Relaxed structures from a DFT study of CHCOH adsorbed on Ru(10-11)

They can include metastable forms and reference structures, such as a clean host or a free molecule. Learned potentials proposed many of the starting structures, and made any amorphous part.

A slab (C2H2ORu56), relaxed in rev-vdW-DF2 with the first 28 atoms held:
61
Lattice="9.7555 0 0 -4.8777 9.4871 0 0 0 22.5" pbc="T T F"
Ru 3.493 0 6
Ru 8.371 1.355 6
Ru 3.493 2.711 6
Ru -1.385 4.066 6
Ru 3.493 5.421 6
Ru -1.385 6.777 6
Ru 3.493 8.132 6
Ru 0.866 0 6.343
Ru 5.743 1.355 6.343
Ru 0.866 2.711 6.343
Ru 5.744 4.066 6.343
Ru 0.866 5.421 6.343
Ru 5.744 6.777 6.343
Ru 0.866 8.132 6.343
Ru 7.241 0 8.058
Ru 2.363 1.355 8.058
Ru 7.241 2.711 8.058
Ru 2.363 4.066 8.058
Ru -2.515 5.421 8.058
Ru 2.363 6.777 8.058
Ru -2.515 8.132 8.058
Ru 4.614 0 8.401
Ru -0.264 1.355 8.401
Ru 4.614 2.711 8.401
Ru -0.264 4.066 8.401
Ru 4.614 5.421 8.401
Ru -0.264 6.777 8.401
Ru 4.614 8.132 8.401
Ru 6.101 1.365 10.138
Ru 1.249 5.44 10.111
Ru 1.219 8.135 10.148
Ru 1.212 0.017 10.167
Ru 1.226 2.721 10.164
Ru 6.119 4.066 10.154
Ru 6.099 6.777 10.157
Ru 8.346 0.013 10.494
Ru 3.466 1.354 10.476
Ru 8.352 2.708 10.492
Ru 3.482 4.074 10.472
Ru -1.392 5.413 10.493
Ru 3.48 6.785 10.481
Ru -1.412 8.132 10.485
Ru 4.999 2.716 12.124
Ru 5.028 5.413 12.145
Ru 0.136 6.78 12.134
Ru 5.013 8.128 12.148
Ru 0.119 9.482 12.13
Ru 0.13 1.374 12.191
Ru 0.147 4.072 12.177
Ru 2.343 0.006 12.435
Ru 2.395 2.705 12.435
Ru 2.354 5.424 12.415
Ru -2.536 6.789 12.431
Ru 2.335 8.119 12.422
Ru 7.204 1.258 12.476
Ru 7.223 4.108 12.53
C 7.971 2.5 13.865
C -0.638 3.323 13.872
H 7.523 2.255 14.846
H 0.553 4.34 14.952
O -0.173 3.697 15.091

A slab (C2H2ORu56), relaxed in rev-vdW-DF2 with the first 28 atoms held:
61
Lattice="9.7555 0 0 -4.8777 9.4871 0 0 0 22.5" pbc="T T F"
Ru 3.493 0 6
Ru 8.371 1.355 6
Ru 3.493 2.711 6
Ru -1.385 4.066 6
Ru 3.493 5.421 6
Ru -1.385 6.777 6
Ru 3.493 8.132 6
Ru 0.866 0 6.343
Ru 5.743 1.355 6.343
Ru 0.866 2.711 6.343
Ru 5.744 4.066 6.343
Ru 0.866 5.421 6.343
Ru 5.744 6.777 6.343
Ru 0.866 8.132 6.343
Ru 7.241 0 8.058
Ru 2.363 1.355 8.058
Ru 7.241 2.711 8.058
Ru 2.363 4.066 8.058
Ru -2.515 5.421 8.058
Ru 2.363 6.777 8.058
Ru -2.515 8.132 8.058
Ru 4.614 0 8.401
Ru -0.264 1.355 8.401
Ru 4.614 2.711 8.401
Ru -0.264 4.066 8.401
Ru 4.614 5.421 8.401
Ru -0.264 6.777 8.401
Ru 4.614 8.132 8.401
Ru 1.21 0.02 10.118
Ru 1.208 2.71 10.113
Ru 6.111 4.081 10.128
Ru 6.096 6.79 10.149
Ru 1.235 8.131 10.124
Ru 6.106 1.362 10.171
Ru 1.219 5.422 10.152
Ru 8.35 0.003 10.479
Ru 3.475 1.364 10.506
Ru 8.35 2.718 10.481
Ru 3.482 4.05 10.503
Ru -1.406 5.433 10.479
Ru 3.475 6.774 10.483
Ru -1.403 8.156 10.496
Ru 0.153 1.361 12.136
Ru 0.139 4.07 12.142
Ru 5.01 5.448 12.144
Ru 0.129 6.768 12.139
Ru 5.015 8.141 12.145
Ru 5.005 0.001 12.196
Ru 5.008 2.711 12.224
Ru 7.276 1.359 12.436
Ru 7.21 4.075 12.418
Ru 2.338 5.445 12.425
Ru -2.538 6.767 12.429
Ru 2.337 8.135 12.414
Ru 2.345 2.759 12.506
Ru -2.534 9.457 12.504
C 3.798 2.087 13.847
C 3.872 0.669 13.854
H 3.864 2.633 14.803
H -0.801 8.561 14.882
O 3.986 0.034 15.054

A slab (C2H2ORu56), relaxed in rev-vdW-DF2 with the first 28 atoms held:
61
Lattice="9.7555 0 0 -4.8777 9.4871 0 0 0 22.5" pbc="T T F"
Ru 3.493 0 6
Ru 8.371 1.355 6
Ru 3.493 2.711 6
Ru -1.385 4.066 6
Ru 3.493 5.421 6
Ru -1.385 6.777 6
Ru 3.493 8.132 6
Ru 0.866 0 6.343
Ru 5.743 1.355 6.343
Ru 0.866 2.711 6.343
Ru 5.744 4.066 6.343
Ru 0.866 5.421 6.343
Ru 5.744 6.777 6.343
Ru 0.866 8.132 6.343
Ru 7.241 0 8.058
Ru 2.363 1.355 8.058
Ru 7.241 2.711 8.058
Ru 2.363 4.066 8.058
Ru -2.515 5.421 8.058
Ru 2.363 6.777 8.058
Ru -2.515 8.132 8.058
Ru 4.614 0 8.401
Ru -0.264 1.355 8.401
Ru 4.614 2.711 8.401
Ru -0.264 4.066 8.401
Ru 4.614 5.421 8.401
Ru -0.264 6.777 8.401
Ru 4.614 8.132 8.401
Ru 6.101 1.36 10.15
Ru 1.224 5.432 10.15
Ru 1.237 8.138 10.146
Ru 1.233 0.008 10.163
Ru 1.218 2.718 10.154
Ru 6.096 4.074 10.154
Ru 6.112 6.784 10.161
Ru 8.371 0.005 10.482
Ru 3.478 1.365 10.482
Ru 8.348 2.722 10.485
Ru 3.472 4.066 10.486
Ru -1.399 5.419 10.481
Ru 3.494 6.782 10.484
Ru -1.388 8.135 10.467
Ru 5.026 0.009 12.13
Ru 0.113 1.391 12.141
Ru 5.01 2.706 12.142
Ru 0.131 4.086 12.144
Ru 4.991 5.399 12.144
Ru 0.146 6.777 12.131
Ru 5.031 8.141 12.172
Ru 7.218 1.354 12.427
Ru 2.343 2.735 12.423
Ru 7.22 4.059 12.427
Ru 2.343 5.436 12.428
Ru 2.343 8.14 12.422
Ru 2.366 0.1 12.517
Ru -2.51 6.696 12.513
C -3.58 8.13 13.912
C -2.162 8.145 13.927
H -0.438 8.152 14.726
H -4.167 8.121 14.841
O -1.376 8.14 15.025

A slab (C2H2ORu56), relaxed in rev-vdW-DF2 with the first 28 atoms held:
61
Lattice="9.7555 0 0 -4.8777 9.4871 0 0 0 22.5" pbc="T T F"
Ru 3.493 0 6
Ru 8.371 1.355 6
Ru 3.493 2.711 6
Ru -1.385 4.066 6
Ru 3.493 5.421 6
Ru -1.385 6.777 6
Ru 3.493 8.132 6
Ru 0.866 0 6.343
Ru 5.743 1.355 6.343
Ru 0.866 2.711 6.343
Ru 5.744 4.066 6.343
Ru 0.866 5.421 6.343
Ru 5.744 6.777 6.343
Ru 0.866 8.132 6.343
Ru 7.241 0 8.058
Ru 2.363 1.355 8.058
Ru 7.241 2.711 8.058
Ru 2.363 4.066 8.058
Ru -2.515 5.421 8.058
Ru 2.363 6.777 8.058
Ru -2.515 8.132 8.058
Ru 4.614 0 8.401
Ru -0.264 1.355 8.401
Ru 4.614 2.711 8.401
Ru -0.264 4.066 8.401
Ru 4.614 5.421 8.401
Ru -0.264 6.777 8.401
Ru 4.614 8.132 8.401
Ru 6.097 1.369 10.149
Ru 1.236 2.71 10.123
Ru 6.088 4.087 10.118
Ru 6.084 6.777 10.111
Ru 1.233 8.147 10.129
Ru 1.22 0.001 10.152
Ru 1.228 5.428 10.172
Ru 8.35 0.012 10.48
Ru 3.476 1.353 10.483
Ru -1.403 2.735 10.496
Ru 3.472 4.07 10.478
Ru -1.403 5.431 10.506
Ru 3.472 6.785 10.481
Ru -1.396 8.116 10.504
Ru 5.011 0.028 12.144
Ru 0.129 1.348 12.139
Ru 5.016 2.722 12.145
Ru 5.031 5.427 12.136
Ru 5.016 8.137 12.142
Ru 0.127 4.067 12.195
Ru 0.13 6.777 12.226
Ru 2.339 0.025 12.426
Ru 7.218 1.346 12.429
Ru 2.337 2.714 12.413
Ru 2.398 5.425 12.435
Ru 2.332 8.141 12.418
Ru 7.222 4.039 12.505
Ru -2.532 6.827 12.506
C -1.087 6.152 13.849
C -0.995 4.735 13.854
H -1.028 6.696 14.806
H -0.768 3.14 14.878
O -0.877 4.098 15.053

A slab (C2H2ORu56), relaxed in rev-vdW-DF2 with the first 28 atoms held:
61
Lattice="9.7555 0 0 -4.8777 9.4871 0 0 0 22.5" pbc="T T F"
Ru 3.493 0 6
Ru 8.371 1.355 6
Ru 3.493 2.711 6
Ru -1.385 4.066 6
Ru 3.493 5.421 6
Ru -1.385 6.777 6
Ru 3.493 8.132 6
Ru 0.866 0 6.343
Ru 5.743 1.355 6.343
Ru 0.866 2.711 6.343
Ru 5.744 4.066 6.343
Ru 0.866 5.421 6.343
Ru 5.744 6.777 6.343
Ru 0.866 8.132 6.343
Ru 7.241 0 8.058
Ru 2.363 1.355 8.058
Ru 7.241 2.711 8.058
Ru 2.363 4.066 8.058
Ru -2.515 5.421 8.058
Ru 2.363 6.777 8.058
Ru -2.515 8.132 8.058
Ru 4.614 0 8.401
Ru -0.264 1.355 8.401
Ru 4.614 2.711 8.401
Ru -0.264 4.066 8.401
Ru 4.614 5.421 8.401
Ru -0.264 6.777 8.401
Ru 4.614 8.132 8.401
Ru 6.103 1.364 10.146
Ru 6.104 6.785 10.149
Ru 1.225 8.139 10.143
Ru -3.642 9.484 10.148
Ru 1.222 2.73 10.163
Ru 6.089 4.075 10.157
Ru 1.219 5.43 10.156
Ru 3.469 1.371 10.479
Ru 8.358 2.712 10.481
Ru 3.471 4.081 10.497
Ru -1.406 5.431 10.492
Ru 3.481 6.785 10.498
Ru -1.395 8.117 10.457
Ru 3.492 9.482 10.485
Ru 5.009 0.002 12.132
Ru 5.005 2.717 12.144
Ru 0.124 4.105 12.148
Ru 0.132 6.786 12.147
Ru 0.099 1.388 12.156
Ru 5.013 5.428 12.157
Ru 5.019 8.186 12.213
Ru 7.193 1.365 12.418
Ru 7.219 4.063 12.428
Ru 2.344 5.432 12.434
Ru -2.512 6.754 12.42
Ru 2.327 8.145 12.42
Ru 2.425 0.005 12.47
Ru 2.342 2.709 12.471
C 1.32 1.183 13.846
C -4.218 9.389 13.873
H 1.472 1.699 14.806
H 4.739 8.056 14.982
O -4.579 8.924 15.1
